Relaxed structures: I4/mmm Ba4As2O(001) on Ia-3d Y3Al5O12(100)

5 cells of Ba4As2O(001) on 1 of Y3Al5O12(100), with [120] along [001]; the film is strained by +4.3% and +4.3% in the plane and −2.2% along its normal. The learned potential PET-MAD placed the film on the substrate, for up to three pairs of terminations. DFT then relaxed up to 6 Å on each side of the interface, with the rest of the substrate held and the rest of the film rigid, and the same atoms of each slab alone.

The interface (70 Al, 30 As, 60 Ba, 183 O and 42 Y atoms), relaxed in r2SCAN+rVV10:
385
Lattice="11.9803 0 0 0 11.9803 0 0 0 60.48" pbc="T T F"
O 3.439 8.163 7.352
Y 3.051 6.218 7.633
O 6.467 0.231 7.892
O 0.71 5.678 7.939
O 5.258 6.114 7.999
Al 8.243 7.058 8.008
O 7.055 8.278 8.272
O 9.736 7.795 8.447
O 1.259 9.338 8.534
O 10.672 3.393 8.598
O 8.181 5.45 8.551
O 4.756 2.677 8.694
O 2.216 1.452 8.846
Al 3.095 9.035 8.831
O 3.797 10.694 8.945
Al 6.03 1.472 8.961
Y 6.052 10.543 9.029
Al 11.917 4.566 9.073
Al 5.759 7.373 9.108
Y 0.175 7.465 9.094
Y 5.931 4.468 9.212
Y 0.064 1.6 9.284
O 7.38 2.679 9.379
Al 9.174 2.773 9.354
Al 3.051 2.941 9.357
O 9.759 1.133 9.52
O 3.469 4.728 9.473
Al 9.351 9.175 9.523
O 2.385 7.197 9.57
O 8.444 10.629 9.557
O 1.111 3.478 9.841
O 4.723 8.543 9.845
Al 0.687 10.15 9.917
O 11.034 9.409 10.047
O 11.26 5.708 10.311
Y 3.119 0.079 10.42
O 5.476 0.472 10.375
O 6.52 6.376 10.415
O 0.582 11.776 10.39
Al 2.938 5.939 10.649
Al 9.02 11.941 10.57
Y 8.964 5.95 10.667
O 2.216 9.74 10.933
O 3.353 2.392 11.05
O 9.313 3.623 10.971
O 8.681 8.306 10.973
O 5.647 4.16 11.546
O 6.375 10.197 11.541
O 11.594 1.82 11.595
O 0.379 7.727 11.629
O 7.821 0.639 11.75
O 1.749 5.366 11.826
O 4.16 6.527 11.795
O 10.181 11.38 11.82
Al 5.993 0 12.105
Y 4.468 9.026 12.057
Al 0 0.039 12.198
Y 1.491 2.988 12.2
Al 4.508 2.977 12.209
Y 7.472 2.958 12.219
Al 10.475 3.022 12.192
Al 5.955 6.003 12.15
Al 11.968 5.985 12.157
Al 7.481 8.982 12.156
Y 10.499 8.947 12.298
Al 1.444 8.953 12.286
O 7.78 5.383 12.525
O 10.187 6.591 12.546
O 4.196 11.361 12.491
O 1.763 0.623 12.569
O 5.641 1.784 12.83
O 11.581 4.232 12.79
O 6.319 7.794 12.769
O 0.322 10.181 12.849
O 9.354 2.389 13.383
O 3.363 3.601 13.383
O 2.627 8.379 13.383
O 8.617 9.591 13.383
Al 2.995 0 13.668
Y 8.985 0 13.668
Y 2.995 5.99 13.668
Al 8.985 5.99 13.668
O 11.374 0.368 13.953
O 5.384 5.622 13.953
O 0.606 6.359 13.953
O 6.596 11.612 13.953
O 1.213 2.627 14.56
O 7.203 3.363 14.56
O 10.768 8.617 14.56
O 4.777 9.354 14.56
O 3.601 1.213 14.797
O 9.591 4.777 14.797
O 8.379 7.203 14.797
O 2.389 10.768 14.797
Al 0 1.498 15.166
Y 5.99 1.498 15.166
Al 2.995 2.995 15.166
Al 8.985 2.995 15.166
Y 0 4.493 15.166
Al 5.99 4.493 15.166
Al 0 7.488 15.166
Y 5.99 7.488 15.166
Al 2.995 8.985 15.166
Al 8.985 8.985 15.166
Y 0 10.483 15.166
Al 5.99 10.483 15.166
O 8.379 1.213 15.534
O 2.389 4.777 15.534
O 3.601 7.203 15.534
O 9.591 10.768 15.534
O 10.768 2.627 15.771
O 4.777 3.363 15.771
O 1.213 8.617 15.771
O 7.203 9.354 15.771
O 0.606 0.368 16.378
O 6.596 5.622 16.378
O 11.374 6.359 16.378
O 5.384 11.612 16.378
Y 2.995 0 16.663
Al 8.985 0 16.663
Al 2.995 5.99 16.663
Y 8.985 5.99 16.663
O 2.627 2.389 16.948
O 8.617 3.601 16.948
O 9.354 8.379 16.948
O 3.363 9.591 16.948
O 6.359 1.782 17.555
O 0.368 4.208 17.555
O 5.622 7.772 17.555
O 11.612 10.198 17.555
O 10.198 0.606 17.792
O 4.208 5.384 17.792
O 1.782 6.596 17.792
O 7.772 11.374 17.792
Al 0 0 18.161
Al 5.99 0 18.161
Al 1.498 2.995 18.161
Y 4.493 2.995 18.161
Al 7.488 2.995 18.161
Y 10.483 2.995 18.161
Al 0 5.99 18.161
Al 5.99 5.99 18.161
Y 1.498 8.985 18.161
Al 4.493 8.985 18.161
Y 7.488 8.985 18.161
Al 10.483 8.985 18.161
O 4.208 0.606 18.529
O 10.198 5.384 18.529
O 7.772 6.596 18.529
O 1.782 11.374 18.529
O 0.368 1.782 18.766
O 6.359 4.208 18.766
O 11.612 7.772 18.766
O 5.622 10.198 18.766
O 8.617 2.389 19.373
O 2.627 3.601 19.373
O 3.363 8.379 19.373
O 9.354 9.591 19.373
Al 2.995 0 19.658
Y 8.985 0 19.658
Y 2.995 5.99 19.658
Al 8.985 5.99 19.658
O 6.596 0.368 19.943
O 0.606 5.622 19.943
O 5.384 6.359 19.943
O 11.374 11.612 19.943
O 4.777 2.627 20.55
O 10.768 3.363 20.55
O 7.203 8.617 20.55
O 1.213 9.354 20.55
O 2.389 1.213 20.787
O 8.379 4.777 20.787
O 9.591 7.203 20.787
O 3.601 10.768 20.787
Y 0 1.498 21.156
Al 5.99 1.498 21.156
Al 2.995 2.995 21.156
Al 8.985 2.995 21.156
Al 0 4.493 21.156
Y 5.99 4.493 21.156
Y 0 7.488 21.156
Al 5.99 7.488 21.156
Al 2.995 8.985 21.156
Al 8.985 8.985 21.156
Al 0 10.483 21.156
Y 5.99 10.483 21.156
O 9.591 1.213 21.524
O 3.601 4.777 21.524
O 2.389 7.203 21.524
O 8.379 10.768 21.524
O 7.203 2.627 21.762
O 1.213 3.363 21.762
O 4.777 8.617 21.762
O 10.768 9.354 21.762
O 5.384 0.368 22.368
O 11.374 5.622 22.368
O 6.596 6.359 22.368
O 0.606 11.612 22.368
Y 2.995 0 22.653
Al 8.985 0 22.653
Al 2.995 5.99 22.653
Y 8.985 5.99 22.653
O 3.363 2.389 22.938
O 9.354 3.601 22.938
O 8.617 8.379 22.938
O 2.627 9.591 22.938
O 11.644 1.767 23.532
O 5.633 4.188 23.507
O 0.333 7.78 23.494
O 6.345 10.194 23.546
O 7.764 0.607 23.776
O 1.784 5.371 23.776
O 4.212 6.589 23.781
O 10.199 11.393 23.811
Y 1.515 2.977 24.135
Al 4.508 2.992 24.124
Y 7.486 2.966 24.119
Al 10.509 2.977 24.091
Al 0.015 6 24.124
Al 5.981 5.982 24.14
Al 1.464 8.982 24.085
Y 4.49 8.971 24.133
Al 0.012 0 24.185
Al 7.484 8.986 24.166
Y 10.46 8.981 24.166
Al 5.98 11.979 24.164
O 7.765 5.348 24.503
O 10.191 6.561 24.524
O 1.791 0.592 24.575
O 4.186 11.424 24.577
O 11.623 4.181 24.741
O 5.614 1.792 24.78
O 6.35 7.77 24.759
O 0.369 10.191 24.751
O 9.396 2.34 25.277
O 3.37 3.601 25.312
O 2.586 8.342 25.256
O 8.621 9.614 25.363
Y 3.012 5.982 25.749
Al 8.95 5.973 25.654
Y 8.956 11.925 25.708
Al 2.987 0.021 25.793
O 5.402 5.584 25.898
O 0.598 6.385 25.863
O 6.615 11.634 25.919
O 11.399 0.335 26.033
O 4.713 9.408 26.483
O 7.261 3.301 26.557
O 10.777 8.638 26.553
O 1.21 2.51 26.674
O 8.376 7.233 26.7
O 9.517 4.76 26.823
O 3.566 1.296 26.911
Al 9.069 2.954 26.936
Al 2.949 8.917 26.922
O 2.387 10.727 26.903
Al 3.047 3.087 27.035
Y 0.011 4.483 26.996
Al 6.068 4.49 27.1
Y 5.971 7.46 27.132
Al 11.97 7.458 27.123
Y 0.073 10.389 27.113
Al 5.938 10.504 27.121
Y 5.923 1.464 27.154
Al 8.919 8.989 27.206
Al 11.899 1.475 27.316
O 2.264 4.695 27.437
O 3.683 7.306 27.438
O 8.529 1.297 27.55
O 9.411 10.774 27.632
O 4.813 3.413 27.75
O 1.278 8.522 27.708
O 7.093 9.317 27.674
O 10.731 2.752 27.767
O 6.74 5.599 28.294
O 11.494 6.242 28.302
O 5.433 11.645 28.323
Y 9.223 6.261 28.671
Al 9.242 0.178 28.778
O 9.253 8.332 28.894
Ba 3.19 0.094 29.321
As 11.825 0.055 29.414
Ba 2.256 6.405 29.402
Ba 7.577 9.452 30.243
Ba 5.887 4.511 30.42
Ba 10.856 2.771 30.555
As 7.887 0.829 30.794
As 2.458 3.27 31.054
As 4.756 7.921 31.105
As 9.206 5.45 31.334
Ba 1.226 0.942 33.237
Ba 10.614 7.865 33.198
Ba 4.673 2.054 33.265
Ba 3.497 5.624 33.311
Ba 2.473 9.15 33.321
Ba 5.897 10.457 33.297
O 10.84 2.116 33.434
Ba 8.316 3.197 33.404
O 5.891 4.393 33.428
Ba 0.03 4.522 33.404
Ba 7.053 6.854 33.367
O 8.339 9.286 33.443
Ba 9.546 11.656 33.38
O 1.099 6.925 33.614
O 3.545 11.623 33.584
As 7.142 0.86 35.528
As 2.35 3.256 35.528
As 9.538 5.652 35.528
As 4.746 8.048 35.528
As 11.934 10.444 35.528
Ba 10.734 2.058 36.205
Ba 5.942 4.454 36.205
Ba 1.15 6.85 36.205
Ba 8.338 9.246 36.205
Ba 3.546 11.642 36.205
Ba 7.139 0.86 38.758
Ba 2.347 3.256 38.758
Ba 9.535 5.652 38.758
Ba 4.743 8.048 38.758
Ba 11.931 10.444 38.758
As 10.736 2.057 39.437
As 5.944 4.453 39.437
As 1.151 6.849 39.437
As 8.34 9.245 39.437
As 3.547 11.641 39.437
Ba 1.151 0.86 41.697
O 7.142 0.858 41.695
Ba 4.747 2.059 41.695
O 2.35 3.254 41.695
Ba 8.339 3.256 41.697
Ba 11.935 4.455 41.695
Ba 3.547 5.652 41.697
O 9.538 5.65 41.695
Ba 7.143 6.851 41.695
O 4.746 8.046 41.695
Ba 10.735 8.048 41.697
Ba 2.35 9.247 41.695
Ba 5.943 10.444 41.697
O 11.934 10.442 41.695
Ba 9.539 11.643 41.695
As 10.736 2.058 43.957
As 5.944 4.454 43.957
As 1.152 6.85 43.957
As 8.34 9.246 43.957
As 3.548 11.642 43.957
Ba 7.14 0.86 44.634
Ba 2.348 3.256 44.634
Ba 9.536 5.652 44.634
Ba 4.744 8.048 44.634
Ba 11.932 10.444 44.634
Ba 10.733 2.058 47.187
Ba 5.941 4.454 47.187
Ba 1.149 6.85 47.187
Ba 8.337 9.246 47.187
Ba 3.545 11.642 47.187
As 7.142 0.859 47.866
As 2.349 3.255 47.866
As 9.538 5.651 47.866
As 4.745 8.047 47.866
As 11.934 10.443 47.866
Ba 1.151 0.865 50.257
Ba 4.745 2.055 50.256
Ba 8.339 3.261 50.257
Ba 11.933 4.451 50.256
Ba 3.547 5.657 50.257
Ba 7.141 6.847 50.256
Ba 10.735 8.053 50.257
Ba 2.349 9.243 50.256
Ba 5.943 10.449 50.257
Ba 9.537 11.639 50.256
O 10.742 2.056 50.563
O 5.95 4.452 50.563
O 1.158 6.848 50.563
O 8.346 9.244 50.563
O 3.554 11.64 50.563
As 7.144 0.875 52.421
As 2.352 3.271 52.421
As 9.54 5.667 52.421
As 4.748 8.063 52.421
As 11.936 10.459 52.421
Ba 10.732 2.042 53.103
Ba 5.94 4.438 53.103
Ba 1.148 6.835 53.103
Ba 8.336 9.231 53.103
Ba 3.544 11.627 53.103

The strained slab of I4/mmm Ba4As2O(001) alone (30 As, 60 Ba and 15 O atoms), relaxed in r2SCAN+rVV10:
105
Lattice="11.9803 0 0 0 11.9803 0 0 0 35.84" pbc="T T F"
Ba 10.789 2.021 6.57
Ba 6.042 4.446 6.576
Ba 1.208 6.851 6.56
Ba 8.338 9.2 6.574
Ba 3.597 11.651 6.574
As 7.177 0.828 7.22
As 2.38 3.212 7.219
As 9.553 5.619 7.217
As 4.801 8.016 7.217
As 0.004 10.412 7.218
O 10.778 2.029 9.106
O 5.992 4.428 9.116
O 1.196 6.825 9.089
O 8.378 9.216 9.112
O 3.592 11.62 9.115
Ba 1.192 0.834 9.389
Ba 4.784 2.041 9.385
Ba 8.383 3.219 9.392
Ba 11.972 4.431 9.368
Ba 3.587 5.621 9.364
Ba 7.18 6.824 9.408
Ba 10.775 8.021 9.369
Ba 2.395 9.222 9.379
Ba 5.982 10.428 9.388
Ba 9.581 11.606 9.372
As 7.182 0.83 11.764
As 2.39 3.226 11.764
As 9.578 5.622 11.764
As 4.786 8.018 11.764
As 11.974 10.415 11.764
Ba 10.774 2.029 12.441
Ba 5.982 4.425 12.441
Ba 1.19 6.821 12.441
Ba 8.378 9.217 12.441
Ba 3.586 11.613 12.441
Ba 7.179 0.831 14.995
Ba 2.387 3.227 14.995
Ba 9.575 5.623 14.995
Ba 4.783 8.019 14.995
Ba 11.971 10.415 14.995
As 10.776 2.028 15.673
As 5.984 4.424 15.673
As 1.192 6.82 15.673
As 8.38 9.216 15.673
As 3.588 11.612 15.673
Ba 1.191 0.83 17.933
O 7.182 0.829 17.931
Ba 4.787 2.03 17.931
O 2.39 3.225 17.931
Ba 8.379 3.226 17.933
Ba 11.975 4.426 17.931
Ba 3.587 5.622 17.933
O 9.578 5.621 17.931
Ba 7.183 6.822 17.931
O 4.786 8.017 17.931
Ba 10.775 8.018 17.933
Ba 2.391 9.218 17.931
Ba 5.983 10.415 17.933
O 11.974 10.413 17.931
Ba 9.579 11.614 17.931
As 10.776 2.028 20.193
As 5.984 4.424 20.193
As 1.192 6.82 20.193
As 8.38 9.216 20.193
As 3.588 11.613 20.193
Ba 7.18 0.831 20.87
Ba 2.388 3.227 20.87
Ba 9.576 5.623 20.87
Ba 4.784 8.019 20.87
Ba 11.972 10.415 20.87
Ba 10.773 2.029 23.423
Ba 5.981 4.425 23.423
Ba 1.189 6.821 23.423
Ba 8.377 9.217 23.423
Ba 3.585 11.613 23.423
As 7.182 0.83 24.102
As 2.389 3.226 24.102
As 9.578 5.622 24.102
As 4.786 8.018 24.102
As 11.974 10.414 24.102
Ba 1.191 0.835 26.493
Ba 4.785 2.025 26.492
Ba 8.379 3.231 26.493
Ba 11.973 4.421 26.492
Ba 3.587 5.628 26.493
Ba 7.181 6.818 26.492
Ba 10.775 8.024 26.493
Ba 2.389 9.213 26.492
Ba 5.983 10.42 26.493
Ba 9.577 11.61 26.492
O 10.783 2.026 26.8
O 5.991 4.422 26.8
O 1.198 6.819 26.8
O 8.386 9.214 26.8
O 3.594 11.611 26.8
As 7.184 0.846 28.657
As 2.392 3.242 28.657
As 9.58 5.638 28.657
As 4.788 8.034 28.657
As 11.976 10.43 28.657
Ba 10.772 2.013 29.339
Ba 5.98 4.409 29.339
Ba 1.188 6.805 29.339
Ba 8.376 9.201 29.339
Ba 3.584 11.597 29.339
